Relaxed structures: LaNiO6At

One point defect at a time was put into LaNiO6At: At interstitial; Ar interstitial; H interstitial. The perfect cell has 27 atoms. Its lattice was held, and the atoms relaxed.

A neutral At interstitial in LaNiO6At (P312), 27-atom cell, spin-polarized, relaxed in r2SCAN (doubtful):
{"group": "R32", "cell": {"a": 9.173, "c": 15.58}, "sites": [["At", "3a", 0, 0, 0], ["At", "3b", 0, 0, 0.5], ["At", "6c", 0, 0, 0.2886], ["La", "9e", 0, 0.3541, 0.5], ["Ni", "9d", 0, 0.6609, 0], ["O", "18f", 0.0611, 0.8462, 0.9208], ["O", "18f", 0.0677, 0.5573, 0.9187], ["O", "18f", 0.0971, 0.8913, 0.6272]]}

A neutral At interstitial in LaNiO6At (P312), 27-atom cell, spin-polarized, relaxed in PBEsol:
{"group": "R32", "cell": {"a": 9.155, "c": 15.443}, "sites": [["At", "3a", 0, 0, 0], ["At", "3b", 0, 0, 0.5], ["At", "6c", 0, 0, 0.2103], ["La", "9d", 0, 0.3529, 0], ["Ni", "9e", 0, 0.6623, 0.5], ["O", "18f", 0.0648, 0.8476, 0.4207], ["O", "18f", 0.0687, 0.5583, 0.4187], ["O", "18f", 0.0981, 0.8893, 0.124]]}

A neutral At interstitial in LaNiO6At (P312), 27-atom cell, spin-polarized, relaxed in r2SCAN+rVV10:
{"group": "R32", "cell": {"a": 9.157, "c": 15.477}, "sites": [["At", "3a", 0, 0, 0], ["At", "3b", 0, 0, 0.5], ["At", "6c", 0, 0, 0.2884], ["La", "9e", 0, 0.3527, 0.5], ["Ni", "9d", 0, 0.6624, 0], ["O", "18f", 0.0603, 0.8457, 0.9203], ["O", "18f", 0.0668, 0.5586, 0.9187], ["O", "18f", 0.0995, 0.8926, 0.6274]]}

A neutral Ar interstitial in LaNiO6At (P312), 27-atom cell, relaxed in r2SCAN:
{"group": "R32", "cell": {"a": 9.173, "c": 15.58}, "sites": [["Ar", "3b", 0, 0, 0.5], ["At", "3a", 0, 0, 0], ["At", "6c", 0, 0, 0.3034], ["La", "9e", 0, 0.3385, 0.5], ["Ni", "9d", 0, 0.6675, 0], ["O", "18f", 0.0649, 0.8486, 0.9208], ["O", "18f", 0.0689, 0.5625, 0.9216], ["O", "18f", 0.1093, 0.8855, 0.6251]]}

A neutral Ar interstitial in LaNiO6At (P312), 27-atom cell, relaxed in r2SCAN+rVV10:
{"group": "R32", "cell": {"a": 9.157, "c": 15.477}, "sites": [["Ar", "3b", 0, 0, 0.5], ["At", "3a", 0, 0, 0], ["At", "6c", 0, 0, 0.3019], ["La", "9e", 0, 0.3381, 0.5], ["Ni", "9d", 0, 0.6681, 0], ["O", "18f", 0.0636, 0.8482, 0.9199], ["O", "18f", 0.0679, 0.5628, 0.921], ["O", "18f", 0.1092, 0.5558, 0.2929]]}

A neutral H interstitial in LaNiO6At (P312), 27-atom cell, spin-polarized, relaxed in r2SCAN:
{"group": "R32", "cell": {"a": 9.173, "c": 15.58}, "sites": [["At", "3a", 0, 0, 0], ["At", "6c", 0, 0, 0.3352], ["H", "3b", 0, 0, 0.5], ["La", "9e", 0, 0.3353, 0.5], ["Ni", "9d", 0, 0.6683, 0], ["O", "18f", 0.0881, 0.8596, 0.2632], ["O", "18f", 0.0903, 0.8597, 0.9293], ["O", "18f", 0.094, 0.8579, 0.5964]]}

A neutral H interstitial in LaNiO6At (P312), 27-atom cell, spin-polarized, relaxed in PBEsol:
{"group": "R32", "cell": {"a": 9.155, "c": 15.443}, "sites": [["At", "3b", 0, 0, 0.5], ["At", "6c", 0, 0, 0.1612], ["H", "3a", 0, 0, 0], ["La", "9d", 0, 0.3357, 0], ["Ni", "9e", 0, 0.6684, 0.5], ["O", "18f", 0.0879, 0.8609, 0.7637], ["O", "18f", 0.0924, 0.8608, 0.4291], ["O", "18f", 0.094, 0.8558, 0.094]]}

A neutral H interstitial in LaNiO6At (P312), 27-atom cell, spin-polarized, relaxed in r2SCAN+rVV10:
{"group": "R32", "cell": {"a": 9.157, "c": 15.477}, "sites": [["At", "3a", 0, 0, 0], ["At", "6c", 0, 0, 0.335], ["H", "3b", 0, 0, 0.5], ["La", "9e", 0, 0.3352, 0.5], ["Ni", "9d", 0, 0.6683, 0], ["O", "18f", 0.0879, 0.8591, 0.2627], ["O", "18f", 0.0903, 0.8594, 0.9289], ["O", "18f", 0.094, 0.8578, 0.5962]]}
